Relaxed structures: I-42m Zr3GeO8(001) on P41212 SiO2(001)

1 cell of Zr3GeO8(001) on 1 of SiO2(001), with [100] along [100]; the film is strained by −1.1% and −1.1% in the plane and +0.9% along its normal. The learned potential PET-MAD placed the film on the substrate, for up to three pairs of terminations. DFT then relaxed up to 6 Å on each side of the interface, with the rest of the substrate held and the rest of the film rigid, and the same atoms of each slab alone.

The interface (4 Ge, 54 O, 11 Si and 12 Zr atoms), relaxed in r2SCAN+rVV10:
81
Lattice="4.9536 0 0 0 4.9536 0 0 0 53.76" pbc="T T F"
O 3.043 1.301 7.123
Si 1.907 0.943 8.049
O 1.261 4.457 8.348
O 1.221 1.936 9.12
Si 1.504 3.454 9.595
O 3.039 3.633 10.068
O 0.56 3.786 10.856
Si 3.986 3.989 11.323
O 3.769 0.571 11.766
O 3.651 3.046 12.588
Si 3.441 1.513 13.037
O 1.908 1.302 13.487
O 4.385 1.174 14.301
Si 0.964 0.964 14.751
O 1.174 4.385 15.201
O 1.302 1.908 16.015
Si 1.513 3.441 16.465
O 3.046 3.651 16.915
O 0.569 3.779 17.729
Si 3.989 3.989 18.179
O 3.779 0.569 18.629
O 3.651 3.046 19.443
Si 3.441 1.513 19.893
O 1.901 1.318 20.336
O 4.377 1.158 21.158
Si 0.963 0.963 21.599
O 1.205 4.386 22.041
O 1.282 1.91 22.867
Si 1.582 3.437 23.286
O 3.144 3.62 23.653
O 0.658 3.801 24.587
Si 4.074 3.406 24.964
O 3.845 2.005 25.68
O 3.545 4.399 26.165
O 1.398 1.611 26.442
Zr 4.762 0.821 27.224
Zr 2.332 3.061 27.335
O 0.805 4.164 28.059
O 3.829 2.208 28.351
O 3.386 4.651 28.938
O 1.302 1.85 29.029
Ge 2.392 0.78 29.92
Zr 4.838 3.271 29.904
O 1.295 4.678 30.819
O 3.427 1.842 30.882
O 0.851 2.296 31.604
O 3.849 4.251 31.571
Zr 4.837 0.784 32.546
Zr 2.361 3.261 32.546
O 3.337 1.756 33.507
O 1.385 4.766 33.507
O 0.954 2.214 34.239
O 3.769 4.307 34.239
Zr 2.362 0.784 35.183
Ge 4.839 3.261 35.184
O 3.795 2.189 36.13
O 0.933 4.329 36.13
O 1.393 1.758 36.861
O 3.336 4.76 36.86
Zr 4.838 0.784 37.822
Zr 2.361 3.261 37.821
O 3.861 2.289 38.783
O 0.86 4.233 38.783
O 1.292 1.831 39.515
O 3.43 4.691 39.515
Ge 2.362 0.784 40.46
Zr 4.839 3.261 40.459
O 3.41 1.852 41.405
O 1.318 4.666 41.406
O 0.85 2.289 42.163
O 3.877 4.231 42.165
Zr 4.837 0.786 43.111
Zr 2.36 3.264 43.103
O 3.321 1.748 44.014
O 1.402 4.781 44.014
O 0.952 2.198 44.94
O 3.77 4.332 44.939
Zr 2.362 0.788 45.69
Ge 4.838 3.265 45.914
O 3.684 2.109 46.636
O 1.037 4.42 46.639

The strained slab of I-42m Zr3GeO8(001) alone (4 Ge, 32 O and 12 Zr atoms), relaxed in r2SCAN+rVV10:
48
Lattice="4.9536 0 0 0 4.9536 0 0 0 33.6" pbc="T T F"
O 1.218 1.927 6.639
O 3.506 4.592 6.639
Zr 4.84 0.783 7.603
Zr 2.362 3.26 7.602
O 3.844 2.264 8.512
O 0.878 4.252 8.512
O 1.292 1.847 9.335
O 3.428 4.668 9.335
Zr 4.837 3.258 10.234
Ge 2.36 0.781 10.252
O 3.425 1.849 11.174
O 1.295 4.666 11.174
O 0.858 2.281 11.925
O 3.861 4.235 11.926
Zr 4.835 0.783 12.879
Zr 2.358 3.26 12.879
O 3.334 1.755 13.841
O 1.382 4.764 13.841
O 0.951 2.212 14.572
O 3.766 4.306 14.573
Zr 2.359 0.783 15.517
Ge 4.836 3.259 15.517
O 3.792 2.188 16.464
O 0.931 4.327 16.463
O 1.39 1.756 17.194
O 3.334 4.758 17.193
Zr 4.835 0.783 18.155
Zr 2.358 3.259 18.155
O 3.858 2.287 19.117
O 0.857 4.231 19.117
O 1.289 1.829 19.848
O 3.428 4.689 19.848
Ge 2.359 0.783 20.793
Zr 4.836 3.26 20.793
O 3.407 1.85 21.739
O 1.315 4.664 21.739
O 0.848 2.288 22.497
O 3.874 4.23 22.498
Zr 4.834 0.784 23.445
Zr 2.357 3.262 23.437
O 3.318 1.746 24.347
O 1.399 4.779 24.347
O 0.949 2.196 25.274
O 3.767 4.33 25.273
Zr 2.359 0.786 26.023
Ge 4.835 3.263 26.248
O 3.681 2.107 26.97
O 1.034 4.418 26.972

The interface (4 Ge, 54 O, 11 Si and 12 Zr atoms), relaxed in r2SCAN+rVV10:
81
Lattice="4.9536 0 0 0 4.9536 0 0 0 53.76" pbc="T T F"
O 3.043 1.301 7.069
Si 1.907 0.943 7.995
O 1.261 4.457 8.294
O 1.221 1.936 9.066
Si 1.504 3.454 9.541
O 3.039 3.633 10.014
O 0.56 3.786 10.802
Si 3.986 3.989 11.269
O 3.769 0.571 11.713
O 3.651 3.046 12.534
Si 3.441 1.513 12.984
O 1.908 1.302 13.434
O 4.385 1.174 14.248
Si 0.964 0.964 14.697
O 1.174 4.385 15.147
O 1.302 1.908 15.961
Si 1.513 3.441 16.411
O 3.046 3.651 16.861
O 0.569 3.779 17.675
Si 3.989 3.989 18.125
O 3.779 0.569 18.575
O 3.651 3.046 19.389
Si 3.441 1.513 19.839
O 1.9 1.347 20.289
O 4.376 1.13 21.096
Si 0.963 0.969 21.549
O 1.272 4.401 21.98
O 1.221 1.927 22.821
Si 1.537 3.449 23.253
O 3.07 3.558 23.721
O 0.564 3.892 24.478
Si 4.088 3.284 24.941
O 4.062 1.781 25.493
O 3.626 4.211 26.26
O 1.447 2.166 26.44
Zr 4.905 1.044 27.204
Ge 2.413 3.319 27.279
O 1.389 4.536 28.003
O 3.529 2.352 28.252
O 3.923 4.903 28.898
O 0.936 1.946 28.964
Zr 2.429 0.927 29.862
Zr 4.849 3.406 29.904
O 1.446 4.377 30.792
O 3.377 2.41 30.87
O 0.97 2 31.598
O 3.833 4.805 31.574
Ge 4.866 0.93 32.52
Zr 2.389 3.407 32.52
O 3.794 1.974 33.466
O 0.98 4.835 33.466
O 1.411 2.432 34.196
O 3.363 4.376 34.197
Zr 2.389 0.931 35.158
Zr 4.866 3.408 35.158
O 3.894 1.907 36.12
O 0.884 4.909 36.12
O 1.342 2.338 36.851
O 3.436 4.477 36.851
Zr 4.866 0.93 37.795
Ge 2.389 3.407 37.796
O 3.457 2.359 38.742
O 1.317 4.451 38.742
O 0.886 1.899 39.473
O 3.888 4.909 39.472
Zr 2.389 0.931 40.434
Zr 4.866 3.408 40.434
O 3.361 2.432 41.395
O 1.417 4.384 41.395
O 0.976 2.001 42.141
O 3.804 4.814 42.14
Ge 4.866 0.93 43.063
Zr 2.39 3.406 43.082
O 3.799 1.993 43.985
O 0.984 4.821 43.981
O 1.396 2.412 44.801
O 3.389 4.4 44.8
Zr 2.393 0.93 45.708
Zr 4.87 3.407 45.713
O 3.712 2.086 46.687
O 1.066 4.734 46.685

The strained slab of I-42m Zr3GeO8(001) alone (4 Ge, 32 O and 12 Zr atoms), relaxed in r2SCAN+rVV10:
48
Lattice="4.9536 0 0 0 4.9536 0 0 0 33.6" pbc="T T F"
O 1.117 2.175 6.636
O 3.432 4.482 6.635
Ge 2.276 3.329 7.347
Zr 4.755 0.855 7.576
O 3.328 2.251 8.325
O 1.207 4.387 8.329
O 0.76 1.815 9.271
O 3.807 4.854 9.251
Zr 2.341 0.934 10.154
Zr 4.838 3.395 10.168
O 3.323 2.419 11.099
O 1.384 4.371 11.099
O 0.936 1.992 11.88
O 3.78 4.803 11.877
Ge 4.834 0.92 12.803
Zr 2.358 3.397 12.803
O 3.763 1.965 13.75
O 0.948 4.826 13.749
O 1.379 2.423 14.479
O 3.331 4.366 14.48
Zr 2.358 0.922 15.441
Zr 4.834 3.399 15.441
O 3.862 1.898 16.403
O 0.853 4.899 16.403
O 1.31 2.329 17.134
O 3.404 4.467 17.134
Zr 4.835 0.92 18.079
Ge 2.357 3.397 18.079
O 3.425 2.349 19.025
O 1.286 4.441 19.025
O 0.854 1.89 19.756
O 3.856 4.9 19.755
Zr 2.358 0.922 20.717
Zr 4.835 3.398 20.717
O 3.33 2.422 21.678
O 1.385 4.375 21.678
O 0.945 1.991 22.424
O 3.772 4.804 22.423
Ge 4.835 0.92 23.346
Zr 2.359 3.397 23.366
O 3.767 1.983 24.268
O 0.952 4.812 24.265
O 1.364 2.402 25.084
O 3.357 4.39 25.084
Zr 2.361 0.92 25.991
Zr 4.838 3.397 25.996
O 3.68 2.076 26.97
O 1.035 4.724 26.969
